Relaxed structures: amorphous C55Si25N20 at 3.084 g/cm³

A learned potential made each cell by melting and quenching, and DFT then relaxed it at 0 K.

A cell of the glass, at a fixed density (55 C, 20 N and 25 Si atoms), relaxed in r2SCAN+rVV10:
100
Lattice="9.5994 0 0 0 9.5994 0 0 0 9.5994" pbc="T T T"
N 1.624 0.354 0.025
C 5.895 5.188 0.029
C 2.48 3.076 0.131
C 0.68 4.826 0.31
Si 1.013 1.932 0.364
C 7.038 1.102 0.58
C 8.626 8.891 0.814
C 4.328 0.455 0.937
C 4.534 2.047 0.912
C 6.165 2.243 0.969
N 2.794 7.405 0.956
C 5.639 7.416 0.971
C 5.973 6.054 1.134
Si 2.596 9.144 1.192
C 7.768 0.238 1.449
C 0.06 6.835 1.351
C 9.108 7.998 1.733
C 0.653 4.628 1.838
N 0.358 2.05 1.962
C 5.175 9.575 1.995
C 5.639 8.285 2.079
Si 3.474 3.151 2.291
C 0.117 5.886 2.306
Si 2.702 6.372 2.396
C 2.101 4.561 2.547
N 1.591 9.259 2.563
Si 9.157 3.41 2.745
Si 6.146 2.494 2.753
C 7.686 9.386 2.832
Si 5.754 5.498 2.902
C 8.402 8.162 2.926
N 5.053 3.831 3.05
Si 1.225 1.2 3.127
C 5.493 0.798 3.206
N 2.796 1.915 3.35
N 7.689 2.686 3.435
C 4.253 6.344 3.428
C 8.971 5.914 3.471
C 5.946 8.038 3.588
C 8.13 7.003 3.667
Si 1.952 8.031 3.676
C 6.539 9.461 3.831
C 4.532 7.737 3.854
Si 3.886 0.818 4.092
C 2.041 4.728 4.07
C 6.738 6.823 4.102
C 3.571 8.634 4.127
C 9.187 4.659 4.258
N 0.216 1.023 4.466
Si 8.259 1.707 4.737
Si 3.643 5.249 4.735
C 0.93 4.902 4.843
N 1.117 8.033 5.134
C 7.156 0.248 5.171
C 6.529 6.598 5.628
Si 0.26 9.362 5.627
N 3.953 1.2 5.732
Si 8.234 4.354 5.794
C 8.149 8.787 5.792
N 6.662 5.085 5.851
N 4.075 4.121 6.032
N 3.332 6.408 6.034
N 8.631 2.683 6.125
C 0.931 5.405 6.287
Si 1.752 7.043 6.306
Si 4.817 7.311 6.436
C 7.614 7.461 6.45
C 6.439 0.37 6.586
Si 3.522 2.54 6.601
Si 4.669 9.535 6.633
N 0.968 0.568 6.95
N 1.938 3.022 6.856
Si 5.588 4.404 6.986
Si 2.49 4.689 6.97
Si 0.448 2.204 7.084
C 9.167 5.257 7.08
C 7.313 8.839 7.085
C 8.578 6.643 7.407
C 6.581 1.431 7.662
N 1.957 7.826 7.79
C 5.948 2.786 7.851
N 3.82 0.091 8.101
Si 2.065 9.496 8.055
C 4.436 2.743 8.151
C 5.114 7.014 8.213
C 5.471 5.672 8.384
C 7.745 9.184 8.356
N 2.661 5.237 8.587
C 8.97 7.098 8.643
N 9.556 2.436 8.697
C 7.132 0.791 8.788
Si 8.961 4.077 8.789
Si 2.114 6.807 9.118
C 8.55 8.415 9.113
C 5.122 7.943 9.312
C 4.478 9.207 9.287
C 3.844 2.636 9.353
Si 6.71 3.595 9.433
C 2.004 4.34 9.409
C 0.373 6.394 9.598

A cell of the glass, at a fixed density (55 C, 20 N and 25 Si atoms), relaxed in r2SCAN+rVV10:
100
Lattice="9.5994 0 0 0 9.5994 0 0 0 9.5994" pbc="T T T"
N 3.188 6.588 0.028
Si 4.351 0.42 0.425
N 9.086 0.451 0.412
N 0.397 6.675 0.375
C 5.423 2.071 0.726
C 0.471 3.783 0.798
C 2.579 0.659 0.941
C 1.929 4.16 0.925
C 7.737 4.528 0.969
C 4.811 3.447 1.07
Si 1.94 6.174 1.085
Si 8.538 6.33 1.301
N 5.491 6.173 1.463
N 5.419 9.208 1.463
C 9.015 3.954 1.64
N 7.628 7.771 1.586
Si 3.094 2.933 1.737
Si 8.614 9.217 1.729
Si 6.098 4.62 1.889
Si 5.976 7.705 2.01
Si 6.12 1.037 2.215
Si 1.955 9.132 2.342
N 7.784 0.855 2.552
N 2.325 7.232 2.577
N 0.347 8.645 2.594
C 9.477 4.419 2.918
C 9.109 5.873 2.984
N 6.447 4.743 3.529
N 5.228 7.624 3.538
C 3.22 2.648 3.555
C 0.847 3.655 3.574
C 0.8 2.265 3.652
Si 0.608 7.157 3.703
Si 3.644 7.013 3.752
C 2.562 0.299 3.891
Si 8.75 1.433 3.898
N 3.717 5.349 4.03
C 2.145 1.733 4.12
Si 7.776 5.577 4.163
C 4.365 2.835 4.336
Si 6.079 1.277 4.522
Si 2.297 4.478 4.532
Si 5.122 4.553 4.58
N 7.438 2.327 4.68
N 1.295 5.867 4.946
Si 5.975 7.932 5.034
C 3.276 9.452 4.951
N 7.338 6.933 5.098
N 0.171 8.06 5.117
N 6.737 9.407 5.073
C 3.323 8.001 5.296
Si 8.502 9.268 5.35
C 4.669 1.946 5.53
N 8.343 4.671 5.547
C 2.286 1.856 5.686
C 3.531 0.989 5.955
Si 1.604 8.032 6.039
Si 7.582 3.227 6.073
C 2.43 3.34 6.156
Si 0.294 5.249 6.21
C 4.539 7.617 6.207
C 1.092 1.34 6.403
C 5.714 5.118 6.386
C 4.792 2.929 6.637
Si 7.412 6.11 6.633
C 0.33 2.385 6.795
C 1.118 3.669 6.833
C 4.7 6.147 6.943
C 5.993 3.706 7.037
C 1.231 9.582 7.001
C 3.607 3.436 7.089
C 8.297 9.434 7.288
C 3.566 0.621 7.432
C 8.635 2.416 7.441
N 8.951 6.08 7.388
N 1.634 6.91 7.375
C 7.917 1.216 7.657
C 4.392 8.081 7.704
C 6.736 7.354 7.766
C 7.046 8.681 7.758
Si 3.161 6.792 7.934
C 0.071 9.102 7.896
C 2.328 0.36 7.969
C 6.075 0.049 8.134
C 5.38 6.986 8.131
C 4.625 9.459 8.207
C 6.705 1.259 8.314
C 1.26 3.797 8.272
Si 0.236 7.191 8.318
C 3.602 3.913 8.448
C 8.516 3.391 8.55
C 6.084 3.662 8.586
C 6.159 2.281 9.104
C 0.176 3.657 9.055
C 2.379 4.01 9.059
C 0.419 0.156 9.187
C 7.45 3.929 9.207
C 1.819 0.378 9.29
C 4.819 4.189 9.259
Si 4.801 6.031 9.585

A cell of the glass, at a fixed density (55 C, 20 N and 25 Si atoms), relaxed in r2SCAN+rVV10:
100
Lattice="9.5994 0 0 0 9.5994 0 0 0 9.5994" pbc="T T T"
N 6.772 7.171 0.223
C 1.121 7.862 0.155
Si 5.348 8.163 0.178
N 5.745 0.177 0.323
C 2.179 8.76 0.317
C 9.027 0.968 0.449
Si 5.473 3.139 0.814
C 0.031 5.106 0.803
N 8.243 9.444 0.758
C 3.534 3.155 0.902
C 3.803 6.165 0.907
C 0.436 2.914 1.094
C 3.279 1.693 1.173
N 6.408 4.631 1.221
C 0.698 7.303 1.337
C 9.22 3.923 1.449
C 4.14 7.567 1.44
C 0.127 1.538 1.524
C 9.255 6.328 1.462
Si 6.821 0.526 1.643
C 2.838 8.378 1.694
C 2.9 5.42 1.803
N 6.206 2.11 1.945
C 2.907 4.027 1.879
Si 5.129 5.489 2.232
C 1.731 7.483 2.358
C 3.011 1.162 2.469
Si 7.823 4.386 2.48
C 8.439 6.176 2.626
C 5.089 7.224 2.598
C 2.047 6.081 2.694
C 0.155 1.008 2.863
C 2.259 3.399 2.914
C 3.034 9.376 2.858
C 2.326 2.054 3.251
C 7 9.401 3.288
C 5.814 8.197 3.442
N 5.164 4.226 3.483
Si 8.806 9.118 3.505
Si 5.904 2.625 3.574
C 1.197 5.418 3.553
C 1.271 4.043 3.677
C 8.477 7.189 3.751
Si 1.56 8.609 3.877
C 1.045 1.702 3.987
C 7.614 3.228 3.955
Si 4.406 9.121 4.107
C 0.47 3.103 4.287
C 5.115 1.218 4.541
Si 0.241 6.389 4.685
Si 6.789 7.288 4.659
C 8.695 3.116 4.785
Si 6.822 0.629 5.103
Si 5.054 4.746 5.142
N 1.567 7.419 5.137
C 9.567 9.513 5.249
C 1.069 0.832 5.263
N 3.444 5.25 5.495
N 6.359 5.828 5.475
N 3.967 8.206 5.589
N 9.214 5.344 5.865
Si 2.922 6.86 5.921
N 6.596 8.617 5.919
Si 4.465 1.874 6.049
C 8.641 2.661 6.171
N 5.317 3.386 6.169
Si 2.323 4.066 6.235
C 9.382 8.76 6.411
C 1.807 1.077 6.481
C 7.801 1.612 6.511
C 2.732 2.253 6.469
C 0.557 4.602 6.729
Si 7.707 5.756 6.68
Si 4.99 8.67 6.838
Si 7.853 8.038 6.999
C 9.517 3.286 7.126
N 5.017 0.718 7.238
C 0.666 8.747 7.486
C 1.66 0.147 7.627
N 2.538 6.444 7.596
C 3.085 3.239 7.744
Si 4.893 3.699 7.79
C 7.825 1.178 7.868
Si 0.954 5.9 8.056
N 7.814 5.077 8.191
N 4.698 7.819 8.241
C 0.129 2.691 8.356
N 5.135 5.233 8.379
Si 6.098 1.09 8.501
C 0.321 7.711 8.549
Si 3.868 6.335 8.639
C 8.885 1.604 8.749
N 5.797 2.711 8.844
C 2.308 0.218 8.96
C 2.609 2.867 9.116
Si 6.641 5.545 9.241
Si 8.1 8.112 9.234
C 1.113 3.309 9.392
N 0.957 4.834 9.444
C 2.809 1.406 9.503

A cell of the glass, at a fixed density (55 C, 20 N and 25 Si atoms), relaxed in r2SCAN+rVV10:
100
Lattice="9.5994 0 0 0 9.5994 0 0 0 9.5994" pbc="T T T"
C 3.091 6.417 0.148
C 0.393 1.088 0.25
Si 8.146 1.706 0.353
C 4.396 2.385 0.475
C 0.518 9.13 0.479
C 3.975 3.745 0.556
C 2.379 5.498 0.831
C 0.974 5.798 0.824
N 7.554 3.199 0.915
Si 8.353 8.416 0.855
C 7.822 6.033 1.009
Si 5.484 9.538 0.953
Si 8.742 4.393 1.052
C 7.317 0.329 1.173
C 1.44 1.615 1.165
C 1.454 3.126 1.162
C 4.308 1.261 1.328
C 2.767 4.123 1.303
Si 5.987 3.822 1.366
C 0.517 6.749 1.672
C 1.43 8.951 1.693
C 2.117 0.629 1.82
Si 5.083 6.586 1.811
C 6.609 5.556 1.859
N 0.339 3.561 2.043
C 8.65 6.95 1.973
N 5.031 8.272 1.99
C 1.531 7.7 2.239
C 3.39 0.998 2.505
Si 7.459 0.701 2.932
N 5.25 3.303 2.898
Si 3.766 4.203 2.94
N 4.005 5.893 2.957
C 7.234 5.548 3.219
C 8.208 6.49 3.354
Si 2.743 6.965 3.443
Si 4.512 9.313 3.356
N 7.841 2.307 3.482
Si 9.482 2.875 3.545
N 8.469 9.199 3.684
N 6.054 0.33 3.865
N 0.908 1.588 3.98
Si 2.624 1.929 4.021
N 2.743 3.641 4.146
Si 6.398 2.974 4.179
N 3.62 8.163 4.234
C 6.919 4.704 4.429
N 1.768 6.231 4.629
Si 0.035 0.317 4.659
N 0.159 4.004 4.786
C 8.587 6.721 4.799
Si 1.731 4.604 5.099
Si 7.194 9.212 5.091
C 3.317 1.064 5.347
Si 8.462 4.902 5.353
C 6.084 5.386 5.412
Si 0.59 7.171 5.443
N 1.096 8.779 5.361
Si 2.762 9.024 5.392
C 7.522 7.456 5.66
N 8.431 0.705 5.857
C 6.372 6.631 5.886
C 5.845 2.551 5.994
C 4.905 4.839 6.018
C 4.661 3.495 6.238
N 5.688 9.412 6.214
C 5.325 1.2 6.61
C 4.288 5.944 6.644
C 4.878 8.434 6.588
C 3.783 1.383 6.724
C 5.315 7.056 6.773
C 3.555 2.854 6.9
N 8.385 4.449 7.045
C 2.017 4.846 6.971
C 3.046 6.049 7.138
N 0.208 6.862 7.145
C 3.517 8.581 7.071
C 2.381 3.425 7.362
Si 7.094 3.358 7.41
C 3.111 0.294 7.546
Si 8.922 0.609 7.46
Si 8.402 7.735 7.628
Si 0.272 5.241 7.653
C 2.914 7.381 7.696
N 7.71 1.701 8.206
C 1.963 0.242 8.287
Si 6.042 0.969 8.262
C 1.422 2.756 8.263
C 0.989 1.328 8.415
C 5.733 3.751 8.657
Si 5.804 7.32 8.688
N 5.578 9.051 8.902
C 2.43 7.536 8.992
C 5.379 2.412 9.078
C 1.615 8.705 9.085
C 4.821 4.644 9.342
C 7.58 7.062 9.302
C 1.074 3.547 9.37
C 0.409 4.84 9.406
C 4.599 6.155 9.594
